Relaxed surfaces of Mg3Si4O12 (Cc)

Miller indices refer to the conventional cell with roughly a = 5.4 Å, b = 9.2 Å, c = 20.2 Å, beta = 93.6°. A slab's termination, or an adsorbate's site, needn't be the most stable one. Unless it was free, the lattice is the bulk crystal's, which may come from another functional.

A (102) slab (30 Mg, 120 O and 40 Si atoms), relaxed in r2SCAN+rVV10 with the first 90 atoms held:
190
Lattice="9.0935 0 0 0 22.6938 0 0 0 28.3763" pbc="T T F"
Si 4.502 6.628 11.834
Si 7.557 6.634 11.834
Mg 1.639 10.018 11.837
Si 1.536 17.981 11.834
Si 4.592 17.975 11.834
Mg 7.454 21.365 11.837
Mg 7.608 9.91 11.974
Mg 1.486 21.257 11.974
Si 1.436 1.844 12.122
Si 7.474 1.847 12.113
Mg 4.481 9.808 12.116
Si 1.62 13.194 12.113
Si 7.658 13.191 12.122
Mg 4.612 21.155 12.116
O 8.999 2.329 12.365
O 0.095 13.676 12.365
O 3.681 5.463 12.614
O 8.36 5.46 12.619
O 0.733 16.807 12.619
O 5.413 16.81 12.614
O 7.534 7.983 12.75
O 1.559 19.329 12.75
O 4.49 7.971 12.764
O 4.604 19.318 12.764
O 1.202 8.487 12.911
O 7.892 19.834 12.911
O 0.368 9.798 13.25
O 8.725 21.145 13.25
O 3.134 10.301 13.421
O 6.178 10.313 13.394
O 5.959 21.648 13.421
O 2.916 21.66 13.394
O 6.788 1.469 13.539
O 2.305 12.816 13.539
O 2.108 1.481 13.557
O 6.985 12.828 13.557
O 1.481 4.608 13.799
O 7.612 15.955 13.799
Si 3.01 5.095 14.047
Si 9.049 5.089 14.047
Mg 6.186 8.479 14.05
Si 0.045 16.436 14.047
Si 6.083 16.442 14.047
Mg 2.908 19.826 14.05
Mg 3.061 8.371 14.187
Mg 6.032 19.718 14.187
Si 2.927 0.308 14.326
Si 5.983 0.305 14.334
Mg 9.028 8.269 14.329
Si 3.111 11.652 14.334
Si 6.166 11.655 14.326
Mg 0.065 19.616 14.329
O 4.452 0.79 14.578
O 4.641 12.137 14.578
O 3.814 3.921 14.831
O 8.227 3.924 14.827
O 0.866 15.271 14.827
O 5.28 15.268 14.831
O 2.987 6.443 14.963
O 9.036 6.432 14.977
O 0.057 17.779 14.977
O 6.106 17.79 14.963
O 5.749 6.948 15.124
O 3.345 18.295 15.124
O 4.915 8.259 15.463
O 4.178 19.606 15.463
O 1.631 8.774 15.606
O 7.681 8.762 15.634
O 1.413 20.109 15.634
O 7.463 20.121 15.606
O 2.438 11.289 15.77
O 6.852 11.277 15.752
O 2.241 22.624 15.752
O 6.655 22.636 15.77
O 6.028 3.069 16.011
O 3.066 14.416 16.011
Si 4.502 3.549 16.26
Si 7.557 3.556 16.26
Mg 1.639 6.94 16.263
Si 1.536 14.903 16.26
Si 4.592 14.896 16.26
Mg 7.454 18.287 16.263
Mg 7.608 6.832 16.4
Mg 1.486 18.179 16.4
Mg 4.481 6.73 16.542
Si 1.62 10.116 16.539
Si 7.658 10.113 16.547
Mg 4.612 18.077 16.542
Si 1.436 21.46 16.547
Si 7.474 21.463 16.539
O 5.803 9.872 7.323
O 3.29 21.219 7.323
O 8.159 8.61 8.306
Si 7.107 9.824 8.314
O 0.935 19.957 8.306
Si 1.986 21.171 8.314
O 3.585 8.887 8.352
O 5.508 20.233 8.352
O 7.486 0.025 8.482
Si 4.638 10.089 8.488
O 1.607 11.372 8.482
Si 4.456 21.436 8.488
O 7.903 1.367 8.599
O 1.191 12.714 8.599
O 7.566 11.272 8.719
O 1.527 22.619 8.719
O 4.618 0.225 9.084
O 4.475 11.572 9.084
O 1.467 7.734 9.324
O 7.627 19.081 9.324
O 5.866 9.383 9.59
O 3.228 20.73 9.59
Si 2.968 8.202 9.731
Si 9.045 8.184 9.663
Si 0.048 19.531 9.663
Si 6.125 19.549 9.731
Mg 6.274 1.297 9.771
Mg 2.819 12.644 9.771
Mg 8.992 0.113 9.858
Mg 0.102 11.46 9.858
Mg 2.758 0.879 10.032
Mg 6.336 12.226 10.032
O 3.796 6.958 10.383
O 8.265 6.981 10.413
O 0.828 18.328 10.413
O 5.298 18.305 10.383
O 9.07 9.522 10.553
O 0.024 20.868 10.553
O 3.104 9.423 10.764
O 5.963 10.12 10.835
O 5.989 20.769 10.764
O 3.13 21.467 10.835
O 2.452 2.512 11.088
O 6.641 13.859 11.088
O 7.53 0.452 11.21
O 6.519 2.693 11.151
O 1.563 11.799 11.21
O 2.575 14.04 11.151
O 1.21 0.392 11.368
O 7.883 11.739 11.368
O 6.029 6.181 11.563
O 3.065 17.527 11.563
O 0.092 10.541 16.863
O 9.002 21.888 16.863
O 7.41 5.037 17.036
O 1.683 16.384 17.036
O 3.499 2.735 17.198
O 5.595 14.081 17.198
O 4.551 4.934 17.271
O 4.542 16.281 17.271
O 8.412 2.798 17.37
O 1.177 5.283 17.405
O 0.682 14.145 17.37
O 7.916 16.63 17.405
O 3.068 7.345 17.618
O 6.025 18.692 17.618
O 6.124 7.208 17.817
O 2.969 18.555 17.817
O 6.946 9.732 17.981
O 2.363 9.835 17.973
O 2.148 21.079 17.981
O 6.73 21.182 17.973
Mg 2.842 4.258 18.193
O 0.619 6.438 18.229
Mg 6.251 15.605 18.193
O 8.475 17.785 18.229
Mg 8.743 4.388 18.408
Mg 6.06 5.339 18.372
Mg 0.351 15.735 18.408
Mg 3.033 16.686 18.372
Si 3.126 8.575 18.638
Si 5.967 19.922 18.638
Si 6.16 8.54 18.731
Si 2.933 19.887 18.731
O 4.641 8.957 19.119
O 4.453 20.304 19.119
O 2.215 5.153 19.823
O 7.4 5.287 19.773
Si 1.499 6.56 19.775
O 6.878 16.5 19.823
O 1.693 16.634 19.773
Si 7.595 17.907 19.775
O 2.298 7.962 19.919
O 6.796 19.309 19.919
O 7.017 8.026 20.062
O 2.076 19.373 20.062
Si 7.711 6.648 20.595
Si 1.383 17.995 20.595
O 0.217 6.785 20.771
O 8.877 18.132 20.771
